Relaxed surfaces of Cs2Mg8Te9 (Pm-3m)

Miller indices refer to the conventional cell with roughly a = 12.7 Å. A slab's termination, or an adsorbate's site, needn't be the most stable one. Unless it was free, the lattice is the bulk crystal's, which may come from another functional.

A (111) slab (12 Cs, 48 Mg and 54 Te atoms), relaxed in r2SCAN+rVV10:
114
Lattice="17.8709 0 0 8.9354 15.4766 0 0 0 29.5128" pbc="T T F"
Mg 17.871 5.082 8.736
Mg 13.336 12.936 8.736
Mg 22.405 12.936 8.736
Te 17.871 10.318 8.773
Cs 8.935 2.094 9.198
Te 15.599 6.453 9.23
Te 20.143 6.453 9.23
Cs 6.281 6.692 9.198
Cs 11.59 6.692 9.198
Te 13.388 10.282 9.23
Te 22.354 10.282 9.23
Te 15.66 14.218 9.23
Te 20.082 14.218 9.23
Te 17.871 2.445 9.291
Te 4.956 2.861 9.344
Te 12.915 2.861 9.344
Te 8.935 9.754 9.344
Te 11.053 14.254 9.291
Te 24.689 14.254 9.291
Mg 4.461 0.362 10.135
Mg 13.41 0.362 10.135
Mg 2.544 3.682 10.135
Mg 15.327 3.682 10.135
Mg 17.871 7.985 10.137
Mg 7.019 11.432 10.135
Mg 10.852 11.432 10.135
Mg 15.851 11.484 10.137
Mg 19.891 11.484 10.137
Te 8.935 5.159 11.103
Mg 17.871 2.402 12.121
Mg 15.516 6.517 12.077
Mg 20.226 6.517 12.077
Mg 13.401 10.179 12.077
Mg 22.34 10.179 12.077
Mg 11.016 14.276 12.121
Mg 15.757 14.258 12.077
Mg 19.985 14.258 12.077
Mg 24.726 14.276 12.121
Te 8.935 0.389 12.767
Te 4.804 7.544 12.767
Te 13.067 7.544 12.767
Te 4.465 0.043 12.981
Te 13.406 0.043 12.981
Te 2.269 3.846 12.981
Te 15.601 3.846 12.981
Te 17.871 7.809 12.972
Te 6.74 11.588 12.981
Te 11.131 11.588 12.981
Te 15.698 11.572 12.972
Te 20.043 11.572 12.972
Cs 6.303 3.639 13.16
Cs 11.568 3.639 13.16
Cs 8.935 8.199 13.16
Te 0 0 13.445
Mg 17.871 5.175 14.035
Mg 13.417 12.889 14.035
Mg 22.325 12.889 14.035
Mg 13.417 7.746 15.478
Mg 22.325 7.746 15.478
Mg 17.871 15.461 15.478
Te 8.935 5.159 16.068
Cs 2.633 1.52 16.352
Cs 15.238 1.52 16.352
Cs 8.935 12.436 16.352
Te 6.666 1.313 16.531
Te 11.205 1.313 16.531
Te 4.47 5.116 16.531
Te 13.401 5.116 16.531
Te 6.74 9.047 16.531
Te 11.131 9.047 16.531
Te 15.698 9.063 16.541
Te 20.043 9.063 16.541
Te 17.871 12.826 16.541
Te 17.871 4.77 16.746
Te 13.067 13.092 16.746
Te 22.675 13.092 16.746
Mg 8.935 2.757 17.392
Mg 6.855 6.36 17.392
Mg 11.016 6.36 17.392
Mg 15.757 6.377 17.436
Mg 19.985 6.377 17.436
Mg 13.401 10.457 17.436
Mg 22.34 10.457 17.436
Mg 15.516 14.119 17.436
Mg 20.226 14.119 17.436
Te 0 0 18.41
Mg 6.391 1.477 19.377
Mg 11.479 1.477 19.377
Mg 4.475 4.797 19.377
Mg 13.396 4.797 19.377
Mg 7.019 9.203 19.377
Mg 10.852 9.203 19.377
Mg 15.851 9.151 19.376
Mg 19.891 9.151 19.376
Mg 17.871 12.651 19.376
Te 3.979 2.297 20.169
Te 13.892 2.297 20.169
Te 8.935 2.714 20.221
Te 6.818 6.381 20.221
Te 11.053 6.381 20.221
Te 8.935 10.882 20.169
Cs 17.871 3.065 20.314
Te 15.66 6.418 20.283
Te 20.082 6.418 20.283
Te 13.388 10.353 20.283
Te 22.354 10.353 20.283
Cs 11.59 13.944 20.314
Cs 24.152 13.944 20.314
Te 15.599 14.182 20.283
Te 20.143 14.182 20.283
Te 17.871 10.318 20.74
Mg 8.935 0.077 20.777
Mg 4.534 7.7 20.777
Mg 13.336 7.7 20.777

A (110) slab (12 Cs, 48 Mg and 54 Te atoms), relaxed in r2SCAN+rVV10 with the first 71 atoms held:
114
Lattice="12.6366 0 0 0 17.8709 0 0 0 34.7618" pbc="T T F"
Te 6.318 2.165 12.946
Mg 4.64 4.454 12.861
Mg 7.997 4.454 12.861
Mg 4.64 13.417 12.861
Mg 7.997 13.417 12.861
Te 6.318 15.706 12.946
Te 6.318 6.74 12.977
Te 6.318 11.131 12.977
Te 0 2.272 13.053
Te 0 15.599 13.053
Mg 1.698 0 13.155
Mg 10.939 0 13.155
Cs 0 6.344 13.372
Cs 0 11.526 13.372
Te 2.895 8.935 14.875
Te 9.742 8.935 14.875
Mg 4.64 2.08 15.235
Mg 7.997 2.08 15.235
Te 3.105 4.468 15.249
Te 9.532 4.468 15.249
Te 3.105 13.403 15.249
Te 9.532 13.403 15.249
Mg 4.64 15.791 15.235
Mg 7.997 15.791 15.235
Mg 4.64 6.855 15.263
Mg 7.997 6.855 15.263
Mg 4.64 11.016 15.263
Mg 7.997 11.016 15.263
Te 2.895 0 15.623
Te 9.742 0 15.623
Cs 0 2.591 17.125
Cs 0 15.28 17.125
Mg 1.698 8.935 17.343
Mg 10.939 8.935 17.343
Te 0 6.663 17.444
Te 0 11.208 17.444
Te 6.318 2.196 17.521
Te 6.318 15.675 17.521
Mg 4.64 4.482 17.636
Mg 7.997 4.482 17.636
Te 6.318 6.77 17.552
Te 6.318 11.1 17.552
Mg 4.64 13.389 17.636
Mg 7.997 13.389 17.636
Te 0 0 19.716
Cs 3.664 0 19.716
Cs 8.972 0 19.716
Te 2.895 4.094 19.716
Te 9.742 4.094 19.716
Mg 1.698 6.562 19.716
Mg 10.939 6.562 19.716
Te 3.257 8.935 19.716
Te 9.38 8.935 19.716
Mg 1.698 11.309 19.716
Mg 10.939 11.309 19.716
Te 2.895 13.777 19.716
Te 9.742 13.777 19.716
Mg 4.64 4.482 21.797
Mg 7.997 4.482 21.797
Mg 4.64 13.389 21.797
Mg 7.997 13.389 21.797
Te 6.318 2.196 21.912
Te 6.318 6.77 21.881
Te 6.318 11.1 21.881
Te 6.318 15.675 21.912
Te 0 6.663 21.989
Te 0 11.208 21.989
Mg 1.698 8.935 22.09
Mg 10.939 8.935 22.09
Cs 0 2.591 22.308
Cs 0 15.28 22.308
Te 0 2.225 8.499
Te 0 15.646 8.499
Cs 0 6.026 8.669
Cs 0 11.845 8.669
Mg 1.55 0 8.834
Mg 11.087 0 8.834
Te 3.014 4.897 10.719
Te 9.622 4.897 10.719
Te 0 8.935 10.668
Te 3.014 12.974 10.719
Te 9.622 12.974 10.719
Te 3.328 0 10.835
Te 9.308 0 10.835
Mg 1.814 2.534 10.896
Mg 10.822 2.534 10.896
Mg 1.814 15.337 10.896
Mg 10.822 15.337 10.896
Cs 3.618 8.935 11.063
Cs 9.019 8.935 11.063
Te 2.702 0 23.886
Te 9.935 0 23.886
Mg 4.513 1.933 24.069
Mg 8.123 1.933 24.069
Mg 4.602 6.89 24.129
Mg 8.035 6.89 24.129
Mg 4.602 10.98 24.129
Mg 8.035 10.98 24.129
Mg 4.513 15.937 24.069
Mg 8.123 15.937 24.069
Te 3.045 4.465 24.177
Te 9.592 4.465 24.177
Te 3.045 13.406 24.177
Te 9.592 13.406 24.177
Te 2.901 8.935 24.563
Te 9.735 8.935 24.563
Mg 4.795 4.382 26.207
Mg 7.841 4.382 26.207
Mg 4.795 13.489 26.207
Mg 7.841 13.489 26.207
Te 6.318 2.108 26.435
Te 6.318 15.763 26.435
Te 6.318 6.651 26.514
Te 6.318 11.22 26.514

A (221) slab (18 Cs, 72 Mg and 81 Te atoms), relaxed in r2SCAN+rVV10 with the first 106 atoms held:
171
Lattice="17.8709 0 0 8.9354 26.8063 0 0 0 32.525" pbc="T T F"
Mg 17.871 20.04 12.402
Mg 11.016 26.718 12.528
Mg 24.726 26.718 12.528
Mg 15.791 26.708 12.554
Mg 19.951 26.708 12.554
Mg 17.871 6.543 12.666
Cs 11.526 21.713 12.763
Cs 24.215 21.713 12.763
Te 15.599 8.178 13.136
Te 20.143 8.178 13.136
Te 15.599 21.607 13.064
Te 20.143 21.607 13.064
Cs 6.344 8.072 13.437
Cs 11.526 8.072 13.437
Mg 17.871 23.242 13.534
Mg 2.08 3.076 13.646
Mg 15.791 3.076 13.646
Mg 6.855 3.067 13.673
Mg 11.016 3.067 13.673
Mg 17.871 9.745 13.798
Te 8.935 4.842 13.889
Cs 8.935 17.395 13.985
Te 17.871 17.779 14.121
Te 4.468 4.519 14.171
Te 13.403 4.519 14.171
Te 13.029 18.12 14.241
Te 22.713 18.12 14.241
Mg 4.454 12.617 14.502
Mg 13.417 12.617 14.502
Te 17.871 4.592 14.594
Mg 15.497 19.248 14.64
Mg 20.245 19.248 14.64
Mg 13.417 25.917 14.792
Mg 22.325 25.917 14.792
Te 15.706 14.171 15.141
Te 20.036 14.171 15.141
Te 2.196 0.732 15.242
Te 15.675 0.732 15.242
Te 6.74 14.161 15.17
Te 11.131 14.161 15.17
Te 8.935 20.849 15.206
Te 6.77 0.722 15.271
Te 11.1 0.722 15.271
Mg 13.417 15.781 15.621
Mg 22.325 15.781 15.621
Te 8.935 10.3 15.818
Mg 15.497 22.45 15.772
Mg 20.245 22.45 15.772
Mg 4.482 2.276 15.911
Mg 13.389 2.276 15.911
Te 4.468 10.374 16.241
Te 13.403 10.374 16.241
Te 13.029 23.578 16.171
Te 22.713 23.578 16.171
Te 17.871 23.92 16.292
Cs 8.935 24.304 16.428
Te 17.871 10.051 16.524
Mg 8.935 5.147 16.614
Mg 15.791 11.825 16.74
Mg 19.951 11.825 16.74
Mg 6.855 11.816 16.766
Mg 11.016 11.816 16.766
Mg 17.871 18.457 16.878
Cs 2.591 6.821 16.976
Cs 15.28 6.821 16.976
Te 6.663 6.714 17.276
Te 11.208 6.714 17.276
Te 15.599 20.092 17.348
Te 20.143 20.092 17.348
Cs 11.526 19.986 17.649
Cs 24.215 19.986 17.649
Mg 8.935 8.349 17.746
Mg 6.855 14.981 17.885
Mg 11.016 14.981 17.885
Mg 15.791 14.99 17.859
Mg 19.951 14.99 17.859
Mg 17.871 21.659 18.01
Te 8.935 16.756 18.101
Cs 17.871 2.502 18.197
Te 8.935 2.887 18.333
Te 13.403 16.433 18.383
Te 22.339 16.433 18.383
Te 4.094 3.228 18.453
Te 13.777 3.228 18.453
Mg 13.417 24.53 18.714
Mg 22.325 24.53 18.714
Te 17.871 16.506 18.806
Mg 6.562 4.356 18.852
Mg 11.309 4.356 18.852
Mg 4.482 11.025 19.004
Mg 13.389 11.025 19.004
Te 17.871 5.957 19.418
Te 11.131 26.074 19.382
Te 15.706 26.085 19.353
Te 20.036 26.085 19.353
Te 24.611 26.074 19.382
Te 6.77 12.636 19.483
Te 11.1 12.636 19.483
Te 15.675 12.646 19.455
Te 20.066 12.646 19.455
Mg 4.482 0.889 19.833
Mg 13.389 0.889 19.833
Mg 6.562 7.558 19.984
Mg 11.309 7.558 19.984
Mg 13.389 14.19 20.123
Mg 22.352 14.19 20.123
Mg 17.871 8.187 8.596
Te 15.647 9.753 8.829
Te 20.095 9.753 8.829
Cs 6.055 9.791 8.965
Cs 11.816 9.791 8.965
Mg 17.871 11.093 9.688
Te 4.903 6.251 9.837
Te 12.968 6.251 9.837
Te 17.871 5.846 9.911
Cs 8.935 5.493 9.983
Mg 2.523 7.281 10.471
Mg 15.348 7.281 10.471
Mg 4.45 0.904 10.722
Mg 13.421 0.904 10.722
Te 6.757 2.288 10.925
Te 11.114 2.288 10.925
Te 2.178 2.354 10.913
Te 15.693 2.354 10.913
Te 8.935 9.001 10.868
Mg 4.491 4.081 11.352
Mg 13.38 4.081 11.352
Mg 15.339 10.635 11.724
Mg 20.403 10.635 11.724
Te 17.871 25.223 11.653
Te 4.897 11.797 11.929
Te 12.974 11.797 11.929
Te 13.415 25.288 11.967
Te 22.327 25.288 11.967
Te 17.871 12.067 12.181
Te 8.935 25.027 12.193
Cs 8.935 12.298 12.493
Te 8.935 22.007 20.063
Te 4.152 8.705 20.413
Te 13.719 8.705 20.413
Cs 17.871 9.448 20.406
Te 13.394 22.24 20.427
Te 22.348 22.24 20.427
Te 8.935 9.025 20.533
Te 17.871 21.972 20.758
Mg 10.864 23.655 20.815
Mg 24.877 23.655 20.815
Mg 15.823 23.702 20.901
Mg 19.919 23.702 20.901
Mg 8.935 3.433 21.124
Te 6.679 5.138 21.605
Te 11.192 5.138 21.605
Cs 2.705 5.173 21.633
Cs 15.166 5.173 21.633
Mg 8.935 6.617 21.807
Mg 1.926 0.265 22.012
Mg 15.945 0.265 22.012
Mg 6.873 0.11 22.051
Mg 10.998 0.11 22.051
Te 17.871 2.065 22.394
Te 4.465 1.604 22.608
Te 13.406 1.604 22.608
Mg 13.298 23.214 22.922
Mg 22.444 23.214 22.922
Te 8.935 1.526 23.069
Te 11.029 24.592 23.648
Te 24.713 24.592 23.648
Te 15.568 24.535 23.734
Te 20.174 24.535 23.734
Mg 13.307 26.083 23.951
Mg 22.434 26.083 23.951
